Relaxed surfaces of LaSr3O4 (Pm-3m)

Miller indices refer to the conventional cell with roughly a = 5.1 Å. A slab's termination, or an adsorbate's site, needn't be the most stable one. Unless it was free, the lattice is the bulk crystal's, which may come from another functional.

A (100) slab (6 La, 24 O and 18 Sr atoms), relaxed in PBEsol with the first 16 atoms held:
48
Lattice="7.2131 0 0 0 7.2131 0 0 0 28.391" pbc="T T F"
La 0 0 12.92
Sr 3.607 0 12.92
O 1.803 1.803 12.92
O 5.41 1.803 12.92
Sr 0 3.607 12.92
La 3.607 3.607 12.92
O 1.803 5.41 12.92
O 5.41 5.41 12.92
O 0 0 15.471
O 3.607 0 15.471
Sr 1.803 1.803 15.471
Sr 5.41 1.803 15.471
O 0 3.607 15.471
O 3.607 3.607 15.471
Sr 1.803 5.41 15.471
Sr 5.41 5.41 15.471
La 0.255 0.522 7.038
La 3.862 3.084 7.038
O 5.486 1.618 7.722
O 1.879 1.989 7.722
Sr 0.068 3.971 7.699
Sr 3.675 6.848 7.699
O 4.956 4.816 7.87
O 1.349 6.003 7.87
O 0.028 3.639 10.198
O 3.634 7.181 10.198
Sr 1.829 1.823 10.278
Sr 5.436 1.784 10.278
Sr 5.389 5.357 10.318
Sr 1.783 5.462 10.318
O 7.196 0.03 10.62
O 3.59 3.577 10.62
La 0 0 18.039
La 3.606 3.606 18.039
Sr 3.607 0 18.054
O 1.803 1.804 18.089
O 5.41 1.803 18.089
Sr 0 3.607 18.054
O 1.803 5.41 18.088
O 5.41 5.41 18.088
O 0.001 0 20.348
O 3.607 3.607 20.348
O 3.606 0 20.5
O 0 3.607 20.5
Sr 1.803 1.803 20.681
Sr 5.41 1.803 20.681
Sr 1.803 5.41 20.681
Sr 5.41 5.41 20.681

A (310) slab (7 La, 28 O and 21 Sr atoms), relaxed in PBEsol with the first 20 atoms held:
56
Lattice="5.1004 0 0 0 16.1289 0 0 0 26.9302" pbc="T T F"
La 0 1.613 11.852
O 2.55 1.613 11.852
Sr 0 9.677 11.852
O 2.55 9.677 11.852
O 0 7.258 12.659
Sr 2.55 7.258 12.659
O 0 15.322 12.659
Sr 2.55 15.322 12.659
Sr 0 4.839 13.465
O 2.55 4.839 13.465
La 0 12.903 13.465
O 2.55 12.903 13.465
O 0 2.419 14.272
Sr 2.55 2.419 14.272
O 0 10.484 14.272
Sr 2.55 10.484 14.272
Sr 0 0 15.078
O 2.55 0 15.078
La 0 8.064 15.078
O 2.55 8.064 15.078
Sr 2.55 13.393 7.728
O 0 13.023 8.105
La 0 10.88 8.24
Sr 0 3.039 8.461
O 2.55 11.123 8.611
O 2.55 2.975 8.771
Sr 2.55 0.753 9.344
Sr 2.55 8.76 9.404
O 0 8.832 9.54
O 0 0.882 9.696
O 2.55 14.38 10.011
Sr 0 14.452 10.092
La 0 6.488 10.289
O 2.55 6.518 10.353
O 0 4.091 10.906
Sr 2.55 4.051 10.888
Sr 2.55 12.047 11.002
O 0 12.171 11.321
O 0 5.681 15.904
Sr 2.55 5.676 15.895
Sr 2.55 13.639 16.062
O 0 13.772 16.266
O 2.55 11.179 16.572
La 0 3.3 16.815
Sr 0 11.239 16.811
O 2.55 3.304 16.857
O 0 8.827 17.245
O 0 0.659 17.447
Sr 2.55 0.857 17.474
Sr 2.55 8.952 17.605
O 2.55 6.5 18.24
O 2.55 14.76 18.2
Sr 0 6.645 18.421
La 0 14.743 18.389
O 0 4.298 18.79
Sr 2.55 4.32 19.219

A (210) slab (5 La, 20 O and 15 Sr atoms), relaxed in PBEsol with the first 12 atoms held:
40
Lattice="5.1004 0 0 0 11.4049 0 0 0 27.0449" pbc="T T F"
Sr 0 1.14 12.382
O 2.55 1.14 12.382
O 0 6.843 12.382
Sr 2.55 6.843 12.382
La 0 4.562 13.522
O 2.55 4.562 13.522
O 0 10.264 13.522
Sr 2.55 10.264 13.522
O 0 2.281 14.663
Sr 2.55 2.281 14.663
Sr 0 7.983 14.663
O 2.55 7.983 14.663
Sr 0 9.947 7.653
O 2.55 9.897 7.97
Sr 2.55 7.739 8.813
La 0 2.166 8.886
O 2.55 2.127 9.097
O 0 8.054 9.206
O 0 0.053 9.891
Sr 2.55 11.282 9.92
Sr 0 5.712 10.016
O 2.55 5.75 10.27
O 0 3.279 10.923
Sr 2.55 3.415 11.1
La 0 9.101 11.251
O 2.55 9.094 11.278
O 0 5.598 15.507
La 0 0.052 15.928
O 2.55 0.063 15.942
Sr 2.55 5.751 15.856
O 0 9.034 16.857
Sr 2.55 9.137 16.903
Sr 0 3.597 17.101
O 2.55 3.559 17.241
O 0 1.291 17.74
O 2.55 7.012 18.088
Sr 2.55 1.265 18.249
La 0 7.395 18.535
O 0 5.269 18.912
Sr 2.55 4.945 19.317

A (110) slab (3 La, 12 O and 9 Sr atoms), relaxed in PBEsol:
24
Lattice="5.1004 0 0 0 7.2131 0 0 0 26.4596" pbc="T T F"
Sr 2.55 5.476 7.876
O 0 5.296 8.158
Sr 0 0.02 9.548
La 0 3.699 9.639
O 2.55 3.777 9.664
O 2.55 7.047 9.672
Sr 2.55 1.788 11.325
O 0 1.76 11.414
O 0 5.387 11.408
Sr 2.55 5.422 11.485
La 0 0.036 13.23
O 2.55 0.063 13.23
O 2.55 3.544 13.23
Sr 0 3.571 13.23
O 0 1.76 15.045
Sr 2.55 5.422 14.974
Sr 2.55 1.788 15.134
O 0 5.387 15.052
La 0 3.699 16.821
O 2.55 3.777 16.796
O 2.55 7.047 16.788
Sr 0 0.02 16.912
O 0 5.296 18.302
Sr 2.55 5.476 18.584
